Relaxed crystal structures

Cu2Ge2Te3 (P63/mmc), relaxed in r2SCAN+rVV10:
{"group": "P6_3/mmc", "cell": {"a": 4.044, "c": 26.367}, "sites": [["Cu", "4e", 0, 0, 0.2048], ["Ge", "4e", 0, 0, 0.1183], ["Te", "2c", "1/3", "2/3", 0.25], ["Te", "4f", "1/3", "2/3", 0.0637]]}

Cu2Ge2Te3 (Cm), relaxed in r2SCAN+rVV10:
{"group": "Cm", "cell": {"a": 18.141, "b": 4.218, "c": 10.207, "beta": 112}, "sites": [["Ge", "2a", 0.003, 0, 0], ["Ge", "2a", 0.072, 0.5, 0.7255], ["Cu", "2a", 0.1452, 0, 0.4226], ["Ge", "2a", 0.2079, 0.5, 0.1503], ["Cu", "2a", 0.2913, 0, 0.8669], ["Cu", "2a", 0.367, 0.5, 0.5805], ["Cu", "2a", 0.4348, 0, 0.2886], ["Ge", "2a", 0.07, 0.5, 0.9685], ["Te", "2a", 0.1514, 0, 0.6784], ["Te", "2a", 0.2212, 0.5, 0.4133], ["Te", "2a", 0.2907, 0, 0.1144], ["Te", "2a", 0.3556, 0.5, 0.8212], ["Te", "2a", 0.4301, 0, 0.5337], ["Te", "2a", 0.5015, 0.5, 0.2544]]}

Cu2Ge2Te3 (R-3m), relaxed in r2SCAN+rVV10:
{"group": "R-3m", "cell": {"a": 4.193, "c": 31.681}, "sites": [["Te", "3a", 0, 0, 0], ["Te", "6c", 0, 0, 0.2257], ["Ge", "6c", 0, 0, 0.3862], ["Cu", "6c", 0, 0, 0.145]]}

Cu2Ge2Te3 (C2221), relaxed in r2SCAN+rVV10:
{"group": "C222_1", "cell": {"a": 5.949, "b": 41.075, "c": 5.95}, "sites": [["Ge", "4a", 0.7474, 0, 0], ["Ge", "4b", 0, 0.9676, 0.25], ["Ge", "4b", 0, 0.5335, 0.25], ["Ge", "4b", 0, 0.6788, 0.25], ["Cu", "4b", 0, 0.1076, 0.25], ["Cu", "4b", 0, 0.3923, 0.25], ["Cu", "4b", 0, 0.8212, 0.25], ["Cu", "4b", 0, 0.25, 0.25], ["Te", "8c", 0.2463, 0.9269, 0.0038], ["Te", "8c", 0.757, 0.8584, 0.0069], ["Te", "8c", 0.2439, 0.7844, 0.006]]}

Cu2Ge2Te3 (P1), relaxed in r2SCAN+rVV10:
{"group": "P1", "cell": {"a": 7.246, "b": 11.065, "c": 11.042, "alpha": 60.02, "beta": 108.97, "gamma": 96.26}, "sites": [["Ge", "1a", 0, 0, 0], ["Ge", "1a", 0.501, 0.2128, 0.9294], ["Te", "1a", -0.0098, 0.4363, 0.8475], ["Te", "1a", 0.4904, 0.649, 0.7727], ["Te", "1a", -0.0072, 0.8506, 0.7029], ["Te", "1a", 0.4896, 0.0648, 0.6295], ["Te", "1a", -0.008, 0.2852, 0.5583], ["Te", "1a", 0.5027, 0.4988, 0.4965], ["Te", "1a", -0.0068, 0.708, 0.436], ["Te", "1a", 0.4925, 0.9219, 0.3625], ["Te", "1a", -0.007, 0.1433, 0.2849], ["Te", "1a", 0.4923, 0.3627, 0.2148], ["Te", "1a", -0.0058, 0.573, 0.1389], ["Te", "1a", 0.4859, 0.7854, 0.065], ["Ge", "1a", 0.3672, 0.9922, 0.0856], ["Ge", "1a", 0.8683, 0.1887, 0.0163], ["Ge", "1a", 0.3836, 0.4066, 0.9467], ["Cu", "1a", 0.8633, 0.6275, 0.8735], ["Cu", "1a", 0.3654, 0.8387, 0.7995], ["Ge", "1a", 0.8823, 0.0419, 0.742], ["Ge", "1a", 0.3835, 0.2642, 0.6684], ["Cu", "1a", 0.8725, 0.472, 0.5883], ["Cu", "1a", 0.3621, 0.6896, 0.5108], ["Cu", "1a", 0.8613, 0.9132, 0.4325], ["Cu", "1a", 0.3635, 0.1293, 0.3566], ["Cu", "1a", 0.861, 0.3434, 0.288], ["Cu", "1a", 0.3632, 0.5572, 0.2296], ["Ge", "1a", 0.8792, 0.7744, 0.1602]]}

Cu2Ge2Te3 (R3), relaxed in r2SCAN+rVV10:
{"group": "R3", "cell": {"a": 11.053, "c": 10.304}, "sites": [["Ge", "3a", 0, 0, 0.008], ["Cu", "3a", 0, 0, 0.2328], ["Te", "9b", 0.149, 0.4351, -0.0058], ["Te", "9b", 0.853, 0.5665, 0.9842], ["Cu", "9b", 0.1361, 0.4197, 0.2416], ["Ge", "9b", 0.0516, 0.824, 0.9113]]}

Cu2Ge2Te3 (P1), relaxed in r2SCAN+rVV10:
{"group": "P1", "cell": {"a": 13.232, "b": 13.225, "c": 10.248, "alpha": 75.05, "beta": 75.05, "gamma": 113.64}, "sites": [["Ge", "1a", 0, 0, 0], ["Te", "1a", 0.564, 0.8574, 0.86], ["Te", "1a", 0.1403, 0.7064, 0.7175], ["Te", "1a", 0.7134, 0.5701, 0.5705], ["Te", "1a", 0.295, 0.4357, 0.4244], ["Te", "1a", 0.8687, 0.2951, 0.2754], ["Te", "1a", 0.4268, 0.1346, 0.1391], ["Te", "1a", 0.4883, -0.0083, 0.5007], ["Ge", "1a", 0.0697, 0.8526, 0.35], ["Te", "1a", 0.6426, 0.7135, 0.2062], ["Te", "1a", 0.21, 0.5706, 0.0618], ["Te", "1a", 0.7918, 0.4277, 0.9262], ["Te", "1a", 0.3604, 0.2899, 0.7753], ["Te", "1a", 0.9288, 0.152, 0.636], ["Te", "1a", -0.0023, 0.4949, 0.503], ["Te", "1a", 0.5735, 0.3642, 0.3679], ["Ge", "1a", 0.1441, 0.2157, 0.2024], ["Te", "1a", 0.7127, 0.0737, 0.0603], ["Te", "1a", 0.2857, 0.9294, 0.9227], ["Te", "1a", 0.8505, 0.7787, 0.7832], ["Te", "1a", 0.4263, 0.6382, 0.635], ["Te", "1a", 0.504, 0.5092, -0.0123], ["Te", "1a", 0.0686, 0.3573, 0.8491], ["Te", "1a", 0.6429, 0.2201, 0.726], ["Te", "1a", 0.2199, 0.0707, 0.5646], ["Ge", "1a", 0.7843, 0.9285, 0.4175], ["Te", "1a", 0.3613, 0.7902, 0.2729], ["Te", "1a", 0.9286, 0.6397, 0.1351], ["Ge", "1a", -0.0019, -0.0004, 0.7525], ["Ge", "1a", 0.5763, 0.8527, 0.6041], ["Ge", "1a", 0.143, 0.7161, 0.4581], ["Cu", "1a", 0.7228, 0.5825, 0.3153], ["Ge", "1a", 0.2779, 0.4236, 0.1804], ["Cu", "1a", 0.8568, 0.2806, 0.0372], ["Cu", "1a", 0.4227, 0.1426, 0.8891], ["Cu", "1a", 0.5022, -0.0021, 0.2481], ["Ge", "1a", 0.0681, 0.8589, 0.1047], ["Cu", "1a", 0.6428, 0.7226, 0.9567], ["Cu", "1a", 0.2164, 0.567, 0.8142], ["Cu", "1a", 0.79, 0.436, 0.6766], ["Cu", "1a", 0.3534, 0.2843, 0.531], ["Ge", "1a", 0.9327, 0.1337, 0.3814], ["Cu", "1a", 0.006, 0.5073, 0.2504], ["Ge", "1a", 0.573, 0.3576, 0.1082], ["Ge", "1a", 0.1397, 0.2106, 0.9613], ["Cu", "1a", 0.7127, 0.0703, 0.8118], ["Cu", "1a", 0.2755, 0.9187, 0.6834], ["Ge", "1a", 0.8618, 0.7945, 0.5128], ["Cu", "1a", 0.4334, 0.6521, 0.3815], ["Cu", "1a", 0.5009, 0.503, 0.7434], ["Cu", "1a", 0.0815, 0.362, 0.5959], ["Ge", "1a", 0.645, 0.2078, 0.4749], ["Ge", "1a", 0.1994, 0.0652, 0.313], ["Ge", "1a", 0.79, 0.9315, 0.1704], ["Cu", "1a", 0.3478, 0.781, 0.0336], ["Cu", "1a", 0.9295, 0.6446, 0.8851]]}

Cu2Ge2Te3 (Imm2), relaxed in r2SCAN+rVV10:
{"group": "Imm2", "cell": {"a": 4.222, "b": 146.269, "c": 5.867}, "sites": [["Ge", "2a", 0, 0, 0], ["Ge", "2b", 0, 0.5, 0.7413], ["Ge", "4d", 0, 0.5136, -0.0051], ["Ge", "4d", 0, 0.0133, 0.7349], ["Ge", "4d", 0, 0.0257, 0.0263], ["Ge", "4d", 0, 0.5276, 0.7596], ["Cu", "4d", 0, 0.5405, 0.9965], ["Te", "4d", 0, 0.0403, 0.7375], ["Ge", "4d", 0, 0.0552, 0.998], ["Te", "4d", 0, 0.5556, 0.7797], ["Cu", "4d", 0, 0.5701, 0.0202], ["Te", "4d", 0, 0.0701, 0.7554], ["Cu", "4d", 0, 0.0841, 0.016], ["Te", "4d", 0, 0.5837, 0.753], ["Ge", "4d", 0, 0.5987, 0.9917], ["Te", "4d", 0, 0.0985, 0.7749], ["Cu", "4d", 0, 0.113, 0.0143], ["Te", "4d", 0, 0.6136, 0.751], ["Cu", "4d", 0, 0.6274, 0.0148], ["Te", "4d", 0, 0.1269, 0.7513], ["Ge", "4d", 0, 0.1419, 0.9917], ["Te", "4d", 0, 0.6419, 0.7749], ["Cu", "4d", 0, 0.6564, 0.0149], ["Te", "4d", 0, 0.1568, 0.7514], ["Cu", "4d", 0, 0.1706, 0.0146], ["Te", "4d", 0, 0.6702, 0.7513], ["Ge", "4d", 0, 0.6851, 0.9914], ["Te", "4d", 0, 0.1851, 0.7747], ["Cu", "4d", 0, 0.1996, 0.0145], ["Te", "4d", 0, 0.7001, 0.7511], ["Cu", "4d", 0, 0.7139, 0.0145], ["Te", "4d", 0, 0.2134, 0.7511], ["Ge", "4d", 0, 0.2284, 0.9913], ["Te", "4d", 0, 0.7284, 0.7746], ["Cu", "4d", 0, 0.7429, 0.0145], ["Te", "4d", 0, 0.2433, 0.7511]]}

Cu2Ge2Te3 (P31), relaxed in r2SCAN+rVV10:
{"group": "P3_1", "cell": {"a": 11.055, "c": 10.256}, "sites": [["Ge", "3a", 0.0511, 0.1431, 0], ["Te", "3a", 0.1921, 0.5743, -0.0005], ["Te", "3a", 0.3343, 0.0015, 0.0002], ["Te", "3a", 0.4871, 0.4305, -0.0029], ["Te", "3a", 0.6114, 0.8537, -0.0056], ["Te", "3a", 0.7553, 0.2902, -0.0095], ["Te", "3a", 0.9013, 0.7052, -0.0062], ["Ge", "3a", 0.0958, 0.9591, 0.9115], ["Ge", "3a", 0.24, 0.3772, 0.9233], ["Ge", "3a", 0.8197, 0.1025, 0.9219], ["Cu", "3a", 0.3741, 0.8104, 0.9126], ["Cu", "3a", 0.5157, 0.2332, 0.9038], ["Cu", "3a", 0.6691, 0.672, 0.9145], ["Cu", "3a", 0.9578, 0.5202, 0.9104]]}

Cu2Ge2Te3 (P21), relaxed in r2SCAN+rVV10:
{"group": "P2_1", "cell": {"a": 11.018, "b": 6.89, "c": 11.002, "beta": 120.01}, "sites": [["Ge", "2a", 0.0974, 0, 0.9775], ["Te", "2a", 0.5249, -0.0091, 0.1225], ["Te", "2a", 0.9473, -0.0134, 0.2625], ["Te", "2a", 0.3845, -0.0097, 0.4162], ["Te", "2a", 0.8104, 0.9911, 0.5461], ["Te", "2a", 0.2439, 0.9878, 0.6871], ["Te", "2a", 0.6567, 0.9859, 0.828], ["Ge", "2a", 0.9109, 0.8672, 0.0182], ["Ge", "2a", 0.3267, 0.8779, 0.1677], ["Ge", "2a", 0.0532, 0.8785, 0.7459], ["Cu", "2a", 0.7596, 0.8557, 0.3097], ["Cu", "2a", 0.1845, 0.8597, 0.4453], ["Cu", "2a", 0.6262, 0.8591, 0.598], ["Cu", "2a", 0.475, 0.8601, 0.8866]]}

Cu2Ge2Te3 (P32), relaxed in r2SCAN+rVV10:
{"group": "P3_2", "cell": {"a": 11.058, "c": 10.254}, "sites": [["Ge", "3a", 0.9019, 0.0434, 0], ["Te", "3a", 0.0455, 0.4773, -0.0025], ["Te", "3a", 0.1926, 0.9018, 0.9946], ["Te", "3a", 0.3464, 0.34, 0.9931], ["Te", "3a", 0.4712, 0.7581, 1], ["Te", "3a", 0.6178, 0.1982, 0.9908], ["Te", "3a", 0.7612, 0.6118, 0.999], ["Ge", "3a", 0.9449, 0.8579, 0.9116], ["Ge", "3a", 0.0884, 0.2773, 0.9231], ["Ge", "3a", 0.6687, 0.0008, 0.9218], ["Cu", "3a", 0.2365, 0.7097, 0.913], ["Cu", "3a", 0.3757, 0.139, 0.9127], ["Cu", "3a", 0.5334, 0.583, 0.9114], ["Cu", "3a", 0.8135, 0.4294, 0.9046]]}

Cu2Ge2Te3 (P-1), relaxed in r2SCAN+rVV10:
{"group": "P-1", "cell": {"a": 7.174, "b": 7.17, "c": 24.474, "alpha": 92.78, "beta": 92.87, "gamma": 120}, "sites": [["Cu", "2i", 0.0506, 0.0479, 0.1528], ["Cu", "2i", 0.1334, 0.8012, 0.4021], ["Cu", "2i", 0.2382, 0.904, 0.7124], ["Cu", "2i", 0.2789, 0.6121, 0.8471], ["Cu", "2i", 0.3801, 0.7175, 0.1528], ["Cu", "2i", 0.4289, 0.4297, 0.2883], ["Ge", "2i", 0.005, 0.3377, 0.0149], ["Ge", "2i", 0.1015, 0.7691, 0.3059], ["Ge", "2i", 0.2062, 0.8713, 0.6165], ["Ge", "2i", 0.3288, 0.3282, 0.9845], ["Ge", "2i", 0.3391, 0.0058, 0.0155], ["Ge", "2i", 0.4604, 0.462, 0.3842], ["Te", "2i", 0.0401, 0.3716, 0.1221], ["Te", "2i", 0.0854, 0.0843, 0.2574], ["Te", "2i", 0.1438, 0.4738, 0.4364], ["Te", "2i", 0.1931, 0.1862, 0.5638], ["Te", "2i", 0.2461, 0.578, 0.7426], ["Te", "2i", 0.2955, 0.2923, 0.8774], ["Te", "2i", 0.3763, 0.0437, 0.1226], ["Te", "2i", 0.4158, 0.7524, 0.2574], ["Te", "2i", 0.4838, 0.1507, 0.4363]]}
